Relaxed structures: Sc3Ru2Ir

The outermost plane of Ir on both faces of a (10-10) film of Sc3Ru2Ir was replaced by Co, Rh or Pt. The film has 24 atoms in its cell. They relaxed, at the in-plane lattice that an earlier step gave it.

A (10-10) film of Sc3Ru2Ir, about 8 Å thick ({211} on the underlying cubic axes), relaxed in PBEsol:
24
Lattice="4.4866 0 0 0 10.9707 0 0 0 19.4759" pbc="T T F"
Sc 0 6.405 6.518
Sc 0 0.859 6.558
Ru 0 9.215 6.71
Ir 0 3.723 6.758
Ru 2.243 5.556 7.726
Ru 2.243 0.014 7.758
Sc 2.243 2.793 7.782
Sc 2.243 8.309 7.768
Ru 0 1.831 9.051
Ir 0 7.328 9.053
Sc 0 10.07 9.143
Sc 0 4.58 9.156
Sc 2.243 0.901 10.333
Sc 2.243 6.39 10.32
Ir 2.243 3.643 10.423
Ru 2.243 9.14 10.425
Sc 0 2.662 11.707
Sc 0 8.177 11.694
Ru 0 10.956 11.718
Ru 0 5.415 11.75
Ir 2.243 7.248 12.717
Ru 2.243 1.755 12.766
Sc 2.243 10.111 12.918
Sc 2.243 4.566 12.958

A (10-10) film of Sc3Ru2Ir, about 8 Å thick ({211} on the underlying cubic axes), relaxed in r2SCAN:
24
Lattice="4.4866 0 0 0 10.9707 0 0 0 19.4759" pbc="T T F"
Sc 0 0.847 6.514
Sc 0 6.394 6.48
Ru 0 9.189 6.634
Ir 0 3.695 6.704
Ru 2.243 0.006 7.733
Ru 2.243 5.548 7.706
Sc 2.243 8.298 7.746
Sc 2.243 2.781 7.765
Ir 0 7.324 9.046
Ru 0 1.826 9.051
Sc 0 4.573 9.139
Sc 0 10.067 9.124
Sc 2.243 6.398 10.337
Sc 2.243 0.903 10.352
Ir 2.243 3.646 10.43
Ru 2.243 9.144 10.425
Sc 0 2.672 11.73
Sc 0 8.19 11.711
Ru 0 10.964 11.743
Ru 0 5.422 11.769
Ru 2.243 1.781 12.842
Ir 2.243 7.276 12.772
Sc 2.243 4.577 12.996
Sc 2.243 10.124 12.962

A (10-10) film of Sc3Ru2Ir, about 8 Å thick ({211} on the underlying cubic axes), with Co for the outermost Ir, spin-polarized, relaxed in PBEsol:
24
Lattice="4.4866 0 0 0 10.9707 0 0 0 19.4413" pbc="T T F"
Sc 0 0.781 6.538
Sc 0 6.382 6.535
Ru 0 9.183 6.721
Co 0 3.769 6.886
Sc 2.243 2.803 7.746
Ru 2.243 5.535 7.729
Ru 2.243 10.968 7.732
Sc 2.243 8.294 7.784
Ru 0 1.843 8.961
Sc 0 4.588 9.118
Ir 0 7.327 9.071
Sc 0 10.061 9.15
Sc 2.243 0.91 10.291
Sc 2.243 6.383 10.323
Ir 2.243 3.643 10.371
Ru 2.243 9.128 10.48
Ru 0 0.002 11.71
Sc 0 2.676 11.657
Ru 0 5.436 11.712
Sc 0 8.168 11.695
Co 2.243 7.202 12.555
Ru 2.243 1.788 12.72
Sc 2.243 4.589 12.907
Sc 2.243 10.19 12.903

A (10-10) film of Sc3Ru2Ir, about 8 Å thick ({211} on the underlying cubic axes), with Co for the outermost Ir, spin-polarized, relaxed in r2SCAN (doubtful):
24
Lattice="4.4866 0 0 0 10.9707 0 0 0 19.4413" pbc="T T F"
Sc 0 0.745 6.483
Sc 0 6.499 6.479
Co 0 3.848 6.657
Ru 0 9.155 6.663
Sc 2.243 2.764 7.745
Ru 2.243 5.523 7.669
Ru 2.243 10.955 7.683
Sc 2.243 8.283 7.803
Ru 0 1.829 8.938
Sc 0 4.6 9.076
Ir 0 7.326 9.096
Sc 0 10.064 9.14
Sc 2.243 0.906 10.301
Ir 2.243 3.644 10.345
Sc 2.243 6.371 10.365
Ru 2.243 9.141 10.504
Sc 0 2.688 11.638
Sc 0 8.207 11.696
Ru 0 0.015 11.759
Ru 0 5.447 11.772
Ru 2.243 1.816 12.778
Co 2.243 7.123 12.785
Sc 2.243 4.472 12.962
Sc 2.243 10.226 12.959

A (10-10) film of Sc3Ru2Ir, about 8 Å thick ({211} on the underlying cubic axes), with Rh for the outermost Ir, relaxed in PBEsol:
24
Lattice="4.4866 0 0 0 10.9707 0 0 0 19.4413" pbc="T T F"
Sc 0 0.808 6.543
Sc 0 6.415 6.529
Rh 0 3.726 6.709
Ru 0 9.184 6.707
Ru 2.243 0.012 7.735
Sc 2.243 2.805 7.732
Ru 2.243 5.566 7.74
Sc 2.243 8.308 7.778
Ru 0 1.833 8.997
Sc 0 4.579 9.117
Ir 0 7.327 9.073
Sc 0 10.063 9.145
Sc 2.243 0.908 10.296
Sc 2.243 6.392 10.324
Ir 2.243 3.644 10.368
Ru 2.243 9.137 10.444
Sc 0 2.662 11.663
Ru 0 5.405 11.701
Sc 0 8.166 11.71
Ru 0 10.958 11.706
Ru 2.243 1.786 12.735
Rh 2.243 7.245 12.733
Sc 2.243 4.556 12.913
Sc 2.243 10.162 12.899

A (10-10) film of Sc3Ru2Ir, about 8 Å thick ({211} on the underlying cubic axes), with Rh for the outermost Ir, relaxed in r2SCAN:
24
Lattice="4.4866 0 0 0 10.9707 0 0 0 19.4413" pbc="T T F"
Sc 0 0.799 6.5
Sc 0 6.398 6.489
Ru 0 9.162 6.629
Rh 0 3.694 6.651
Ru 2.243 0.005 7.71
Sc 2.243 2.79 7.719
Ru 2.243 5.553 7.717
Sc 2.243 8.298 7.752
Ru 0 1.83 8.999
Sc 0 4.572 9.105
Ir 0 7.323 9.061
Sc 0 10.061 9.125
Sc 2.243 0.909 10.317
Sc 2.243 6.399 10.336
Ir 2.243 3.648 10.38
Ru 2.243 9.141 10.442
Sc 0 2.672 11.689
Ru 0 5.417 11.725
Sc 0 8.181 11.722
Ru 0 10.966 11.731
Ru 2.243 1.809 12.813
Rh 2.243 7.277 12.791
Sc 2.243 10.172 12.942
Sc 2.243 4.572 12.952

A (10-10) film of Sc3Ru2Ir, about 8 Å thick ({211} on the underlying cubic axes), with Pt for the outermost Ir, relaxed in PBEsol:
24
Lattice="4.4866 0 0 0 10.9707 0 0 0 19.4413" pbc="T T F"
Sc 0 0.817 6.511
Sc 0 6.507 6.499
Pt 0 3.782 6.68
Ru 0 9.217 6.707
Ru 2.243 0.029 7.721
Sc 2.243 2.781 7.745
Ru 2.243 5.611 7.71
Sc 2.243 8.332 7.788
Ru 0 1.827 8.985
Sc 0 4.597 9.134
Ir 0 7.337 9.086
Sc 0 10.077 9.143
Sc 2.243 0.893 10.299
Sc 2.243 6.373 10.307
Ir 2.243 3.633 10.355
Ru 2.243 9.144 10.457
Sc 0 2.639 11.653
Ru 0 5.36 11.732
Sc 0 8.19 11.697
Ru 0 10.941 11.72
Ru 2.243 1.754 12.734
Pt 2.243 7.189 12.761
Sc 2.243 4.464 12.943
Sc 2.243 10.153 12.93

A (10-10) film of Sc3Ru2Ir, about 8 Å thick ({211} on the underlying cubic axes), with Pt for the outermost Ir, relaxed in r2SCAN:
24
Lattice="4.4866 0 0 0 10.9707 0 0 0 19.4413" pbc="T T F"
Sc 0 6.497 6.449
Sc 0 0.809 6.462
Pt 0 3.767 6.636
Ru 0 9.214 6.625
Ru 2.243 0.023 7.696
Sc 2.243 2.766 7.736
Ru 2.243 5.609 7.681
Sc 2.243 8.325 7.761
Ru 0 1.82 8.987
Sc 0 4.591 9.122
Ir 0 7.335 9.072
Sc 0 10.077 9.119
Sc 2.243 0.893 10.323
Sc 2.243 6.38 10.319
Ir 2.243 3.636 10.37
Ru 2.243 9.15 10.455
Sc 0 2.646 11.68
Sc 0 8.205 11.705
Ru 0 10.948 11.746
Ru 0 5.362 11.76
Ru 2.243 1.757 12.817
Pt 2.243 7.204 12.805
Sc 2.243 4.473 12.992
Sc 2.243 10.162 12.979
